Relaxed structures: In0.125Ga0.875As/In0.3125Ga0.6875P on GaAs(001)

Each layer is strained to the substrate's lattice, and an alloy is one quasirandom cell.

A superlattice of the two layers (As24Ga35In13P24), relaxed in r2SCAN:
96
Lattice="7.9917 0 0 0 7.9917 0 0 0 33.7887" pbc="T T T"
Ga 0.056 4.04 0.747
In 0.049 7.96 0.702
Ga 3.948 4.03 0.781
Ga 3.938 7.955 0.767
As 6.006 4.093 2.092
As 1.993 4.022 2.249
As 5.914 7.898 2.155
As 2.069 7.98 2.312
In 5.988 2.016 3.621
Ga 5.983 5.98 3.628
Ga 2.01 2.017 3.665
Ga 2.006 5.986 3.696
As 0.082 1.999 5.138
As 4.011 5.982 5.084
As 7.975 5.995 5.069
As 3.919 2.006 5.152
Ga 0.009 4.01 6.509
Ga 3.989 4.008 6.509
Ga 0.008 7.978 6.508
Ga 3.988 7.977 6.51
As 5.995 0 7.913
As 2.009 4.009 7.912
As 5.984 3.995 7.9
As 1.997 7.978 7.925
Ga 2.009 2.006 9.314
Ga 5.983 2.006 9.316
Ga 2.008 5.985 9.317
Ga 5.982 5.985 9.317
As 3.997 1.989 10.75
As 0 2.067 10.692
As 0.009 5.923 10.68
As 3.983 5.998 10.736
Ga 3.987 4.002 12.14
Ga 0.015 4.004 12.151
In 0.017 7.983 12.232
Ga 3.982 7.979 12.168
As 5.99 4.069 13.519
As 2.009 3.984 13.581
As 2.125 0.015 13.73
As 5.87 7.902 13.666
Ga 2.038 5.949 15.036
Ga 2.053 2.047 15.091
In 5.95 2.038 15.113
Ga 5.941 5.937 15.073
As 0.013 5.981 16.372
As 0.11 1.998 16.516
As 3.964 5.869 16.525
As 3.895 2.121 16.67
In 0.042 4.039 18.076
Ga 3.942 4.043 18.143
In 0.054 7.938 18.063
In 3.948 7.947 18.074
P 5.908 4.095 19.448
P 6 7.892 19.511
P 2.071 4.017 19.603
P 1.997 7.976 19.668
Ga 2.01 2.009 20.931
In 5.983 2.012 20.881
Ga 2.01 5.985 20.949
Ga 5.981 5.981 20.863
P 4.027 5.993 22.221
P 7.961 5.979 22.204
P 0.082 2.005 22.304
P 3.913 1.997 22.322
Ga 4.002 4.027 23.561
Ga 7.985 4.024 23.559
Ga 4.001 7.958 23.563
Ga 7.985 7.956 23.561
P 1.998 4.1 24.819
P 2.007 7.887 24.837
P 5.98 0.003 24.9
P 5.994 3.994 24.882
In 2.013 2.009 26.225
Ga 5.98 2.012 26.222
Ga 2.009 5.982 26.207
Ga 5.984 5.983 26.208
P 3.985 5.918 27.536
P 0.011 5.996 27.471
P 7.888 1.992 27.585
P 4.099 2.087 27.651
In -0.001 4.031 29.04
Ga 4.005 4.039 28.982
In 4.004 7.962 29.037
In 0 7.953 29.054
P 2.125 3.992 30.431
P 5.872 4.114 30.409
P 2.009 0.014 30.578
P 5.991 7.878 30.559
Ga 2.05 2.047 31.837
Ga 2.04 5.955 31.789
In 5.955 2.045 31.852
Ga 5.947 5.947 31.873
P 0.031 5.874 33.062
P 0.113 2.127 33.174
P 3.955 5.984 33.203
P 3.894 2.004 33.314
